Relaxed crystal structures

TeO2 (P43212), relaxed in r2SCAN+rVV10:
{"group": "P4_32_12", "cell": {"a": 4.787, "c": 7.638}, "sites": [["Te", "4a", 0.0242, 0.0242, 0], ["O", "8b", 0.1361, 0.2602, 0.8153]]}
